Relaxed structures from a DFT study of the aqueous cleavage of the Ga-P bond of Ga(OH)2(H2O)-PH2 (a cluster model of GaP) by acid hydrolysis with H3O⁺; 4 further explicit waters, hydrolysis

They can include metastable forms and fragments. Learned potentials proposed many of the starting structures.

The reactants' complex (1 Ga, 17 H, 8 O and 1 P atoms, charge +1, singlet), relaxed in B3LYP-D4 in a continuum of water:
27
pbc="F F F"
O -1.086 1.013 0.144
Ga 0.09 0.389 1.595
O -0.355 -1.392 1.848
O 1.73 0.14 0.556
P 0.308 2.033 3.217
O -2.933 -0.663 -0.647
O 2.345 2.401 -0.62
O -0.98 -2.547 -0.451
O 1.096 -1.253 -1.607
O 0.291 1.324 -2.109
H -0.605 1.212 -0.714
H -0.967 -1.52 2.588
H 2.076 1.007 0.173
H 3.205 2.44 -1.068
H 0.75 1.121 4.215
H -1.062 1.945 3.59
H -2.376 -1.479 -0.638
H -3.642 -0.825 -0.005
H 1.584 -0.457 -0.239
H 1.687 2.213 -1.328
H -1.84 0.385 -0.105
H -1.056 -3.511 -0.399
H -0.756 -2.225 0.471
H 0.359 -1.843 -1.298
H 1.736 -1.821 -2.062
H 0.574 0.382 -2.173
H -0.172 1.533 -2.935

The products' complex (1 Ga, 17 H, 8 O and 1 P atoms, charge +1, singlet), relaxed in B3LYP-D4 in a continuum of water:
27
pbc="F F F"
O -2.673 0.18 1.531
Ga -0.883 0.413 1.316
O 0.254 1.025 2.615
O -0.282 -1.332 0.756
P -1.6 -2.139 -2.129
O -0.525 1.588 -0.15
O 2.742 0.828 1.641
O 1.967 1.677 -0.824
O 2.261 -1.661 0.704
O -2.203 1.427 -2.153
H -3.105 0.97 1.891
H 2.599 -0.817 1.099
H 0.734 -1.488 0.732
H -0.658 -1.64 -0.108
H -1.611 -3.436 -2.699
H -2.975 -1.866 -2.333
H -1.144 1.507 -0.943
H -1.133 -1.463 -3.284
H 0.113 0.586 3.468
H 1.879 0.954 2.124
H 3.443 1.182 2.207
H 2.203 0.986 -1.463
H 2.386 1.398 0.029
H 0.442 1.619 -0.475
H 2.557 -2.368 1.298
H -2.961 0.87 -1.91
H -1.826 0.999 -2.939

An intermediate (1 Ga, 17 H, 8 O and 1 P atoms, charge +1, singlet), relaxed in B3LYP-D4 in a continuum of water:
27
pbc="F F F"
O 1.963 0.312 -1.523
Ga 0.323 -0.301 -0.991
O 0.475 -1.338 0.617
O -0.843 1.07 -0.574
P -0.71 -1.841 -2.515
O -3.138 -0.093 0.328
O 1.199 0.125 2.608
O -1.854 -2.34 1.123
O 0.609 2.45 1.374
O 2.914 2.463 -0.164
H 2.595 -0.397 -1.716
H -0.408 -1.777 0.878
H -0.002 2.051 0.712
H -1.013 1.66 -1.325
H -0.919 -1.311 -3.798
H 0.014 -3.023 -2.737
H -1.977 -2.275 -2.1
H -2.344 0.406 0.005
H -3.504 0.445 1.046
H 2.153 0.095 2.776
H 0.796 -0.793 1.424
H -2.018 -2.529 2.06
H -2.414 -1.547 0.905
H 1.021 1.033 2.23
H 1.443 2.581 0.862
H 3.017 3.188 -0.799
H 2.621 1.685 -0.705
